Relaxed surfaces of CuScMg12Ni4O18 (P4/nmm)

Miller indices refer to the conventional cell with roughly a = 8.9 Å, c = 8.4 Å. A slab's termination, or an adsorbate's site, needn't be the most stable one. Unless it was free, the lattice is the bulk crystal's, which may come from another functional.

A (001) slab with H2O added as an adsorbate (2 Cu, 2 H, 24 Mg, 8 Ni, 37 O and 2 Sc atoms), relaxed in r2SCAN+U with the first 18 atoms held:
75
Lattice="8.9612 0 0 0 8.9612 0 0 0 21.3757" pbc="T T F"
Cu 2.227 2.241 6.06
O 0.676 0.682 6.276
O 3.795 0.683 6.276
O 6.717 0.743 6.257
Mg 5.181 2.242 6.286
Mg 8.247 2.239 6.289
O 6.718 3.739 6.258
O 0.679 3.8 6.275
O 3.797 3.801 6.276
Mg 2.237 5.188 6.286
Mg 5.208 5.209 6.275
Mg 8.23 5.208 6.276
O 0.739 6.722 6.257
O 3.734 6.722 6.257
O 6.717 6.721 6.252
Mg 5.203 8.233 6.273
Mg 8.229 8.232 6.272
Mg 2.236 8.252 6.289
Mg 0.747 0.751 8.333
Mg 3.727 0.752 8.332
Mg 0.748 3.731 8.332
Mg 3.729 3.733 8.334
Ni 6.716 0.78 8.361
O 5.211 2.242 8.396
O 8.223 2.241 8.394
Ni 6.716 3.702 8.362
O 2.238 5.216 8.394
O 5.22 5.224 8.394
O 8.213 5.224 8.391
Ni 0.776 6.721 8.361
Ni 3.698 6.72 8.362
Sc 6.715 6.72 8.371
O 2.237 8.227 8.394
O 5.22 8.218 8.391
O 8.212 8.217 8.391
O 2.239 2.243 8.497
O 6.715 6.719 10.382
O 0.741 0.745 10.478
O 3.733 0.745 10.48
O 6.718 0.734 10.474
Ni 5.254 2.243 10.513
Ni 8.182 2.237 10.504
Sc 2.246 2.252 10.51
O 0.739 3.735 10.479
O 3.739 3.74 10.502
O 6.716 3.749 10.477
Mg 8.212 5.232 10.536
Ni 2.239 5.259 10.511
O 0.728 6.724 10.472
O 3.746 6.721 10.478
Ni 2.233 8.185 10.505
Mg 5.226 8.213 10.537
Mg 8.209 8.212 10.536
Mg 5.22 5.226 10.554
Mg 0.723 0.726 12.594
Mg 3.745 0.731 12.591
Mg 6.714 0.704 12.578
O 2.226 2.229 12.622
O 5.235 2.233 12.613
O 8.217 2.236 12.611
Mg 0.73 3.753 12.6
Mg 6.739 3.753 12.555
O 2.23 5.238 12.592
O 5.178 5.182 12.635
O 8.277 5.153 12.592
Mg 0.704 6.716 12.581
Mg 3.747 6.74 12.569
O 2.231 8.221 12.608
O 5.149 8.282 12.593
O 8.271 8.274 12.596
Mg 3.72 3.737 12.714
Cu 6.731 6.734 12.818
H 4.779 4.725 14.368
O 4.129 4.14 14.83
H 4.654 3.491 15.304

A (001) slab with H2O added as an adsorbate (2 Cu, 2 H, 24 Mg, 8 Ni, 37 O and 2 Sc atoms), relaxed in r2SCAN+U with the first 18 atoms held:
75
Lattice="8.9612 0 0 0 8.9612 0 0 0 21.3757" pbc="T T F"
Cu 2.227 2.241 6.06
O 0.676 0.682 6.276
O 3.795 0.683 6.276
O 6.717 0.743 6.257
Mg 5.181 2.242 6.286
Mg 8.247 2.239 6.289
O 6.718 3.739 6.258
O 0.679 3.8 6.275
O 3.797 3.801 6.276
Mg 2.237 5.188 6.286
Mg 5.208 5.209 6.275
Mg 8.23 5.208 6.276
O 0.739 6.722 6.257
O 3.734 6.722 6.257
O 6.717 6.721 6.252
Mg 5.203 8.233 6.273
Mg 8.229 8.232 6.272
Mg 2.236 8.252 6.289
Mg 0.745 0.751 8.33
Mg 3.729 0.751 8.33
Mg 0.745 3.734 8.332
Mg 3.73 3.734 8.332
Ni 6.717 0.781 8.361
O 5.213 2.242 8.395
O 8.222 2.243 8.395
Ni 6.716 3.702 8.369
O 2.237 5.216 8.393
O 5.223 5.225 8.396
O 8.212 5.225 8.394
Ni 0.776 6.721 8.361
Ni 3.698 6.72 8.362
Sc 6.716 6.719 8.371
O 2.237 8.227 8.392
O 5.222 8.217 8.391
O 8.213 8.217 8.391
O 2.238 2.243 8.491
O 6.716 6.72 10.387
O 0.744 0.745 10.475
O 3.732 0.741 10.476
O 6.72 0.732 10.475
Sc 2.237 2.239 10.498
Ni 5.26 2.243 10.512
Ni 8.175 2.244 10.512
O 0.74 3.739 10.48
O 3.732 3.74 10.483
O 6.715 3.748 10.5
Mg 8.201 5.224 10.549
Ni 2.235 5.262 10.505
O 0.731 6.724 10.472
O 3.743 6.721 10.475
Ni 2.237 8.184 10.502
Mg 5.225 8.214 10.534
Mg 8.214 8.218 10.533
Mg 5.231 5.223 10.56
Mg 0.732 0.736 12.595
Mg 3.756 0.728 12.593
Mg 6.72 0.711 12.582
O 2.237 2.241 12.616
O 5.21 2.227 12.595
O 8.23 2.235 12.607
Mg 3.732 3.739 12.591
Mg 0.726 3.759 12.589
O 2.227 5.226 12.61
O 5.112 5.18 12.629
O 8.283 5.187 12.601
Mg 0.712 6.728 12.573
Mg 3.748 6.731 12.575
O 2.241 8.222 12.611
O 5.166 8.269 12.593
O 8.287 8.288 12.591
Mg 6.739 3.723 12.687
Cu 6.746 6.761 12.77
H 5.795 4.901 14.279
O 6.418 4.296 14.758
H 7.173 4.866 14.946

A (001) slab (2 Cu, 24 Mg, 8 Ni, 36 O and 2 Sc atoms), relaxed in r2SCAN+U with the first 18 atoms held:
72
Lattice="8.9612 0 0 0 8.9612 0 0 0 21.3757" pbc="T T F"
Cu 2.227 2.241 6.06
O 0.676 0.682 6.276
O 3.795 0.683 6.276
O 6.717 0.743 6.257
Mg 5.181 2.242 6.286
Mg 8.247 2.239 6.289
O 6.718 3.739 6.258
O 0.679 3.8 6.275
O 3.797 3.801 6.276
Mg 2.237 5.188 6.286
Mg 5.208 5.209 6.275
Mg 8.23 5.208 6.276
O 0.739 6.722 6.257
O 3.734 6.722 6.257
O 6.717 6.721 6.252
Mg 5.203 8.233 6.273
Mg 8.229 8.232 6.272
Mg 2.236 8.252 6.289
Mg 0.745 0.749 8.332
Mg 3.728 0.75 8.332
Mg 0.746 3.732 8.333
Mg 3.728 3.732 8.331
Ni 6.717 0.78 8.362
O 5.212 2.241 8.396
O 8.223 2.241 8.396
Ni 6.717 3.701 8.363
O 2.236 5.216 8.395
O 5.221 5.225 8.393
O 8.214 5.225 8.392
Ni 0.776 6.722 8.363
Ni 3.697 6.721 8.363
Sc 6.717 6.722 8.369
O 2.237 8.227 8.396
O 5.221 8.218 8.391
O 8.214 8.218 8.392
O 2.236 2.241 8.495
O 6.717 6.722 10.379
O 0.741 0.745 10.481
O 3.734 0.744 10.482
O 6.718 0.735 10.478
Sc 2.237 2.241 10.504
Ni 5.257 2.241 10.511
Ni 8.177 2.241 10.511
O 0.739 3.738 10.483
O 3.732 3.737 10.481
O 6.717 3.747 10.479
Mg 5.225 5.23 10.542
Mg 8.207 5.231 10.541
Ni 2.236 5.261 10.511
O 0.731 6.722 10.478
O 3.742 6.721 10.479
Ni 2.237 8.182 10.511
Mg 5.227 8.212 10.541
Mg 8.209 8.214 10.542
Mg 0.728 0.732 12.599
Mg 3.751 0.726 12.599
Mg 6.72 0.708 12.587
O 2.237 2.241 12.621
O 5.22 2.238 12.616
O 8.214 2.244 12.616
Mg 3.746 3.75 12.599
Mg 0.722 3.755 12.599
Mg 6.714 3.774 12.586
O 2.234 5.224 12.616
O 5.154 5.158 12.597
O 8.271 5.167 12.598
Mg 0.704 6.724 12.586
Mg 3.77 6.719 12.586
O 2.239 8.219 12.616
O 5.163 8.276 12.598
O 8.281 8.285 12.597
Cu 6.718 6.721 12.811
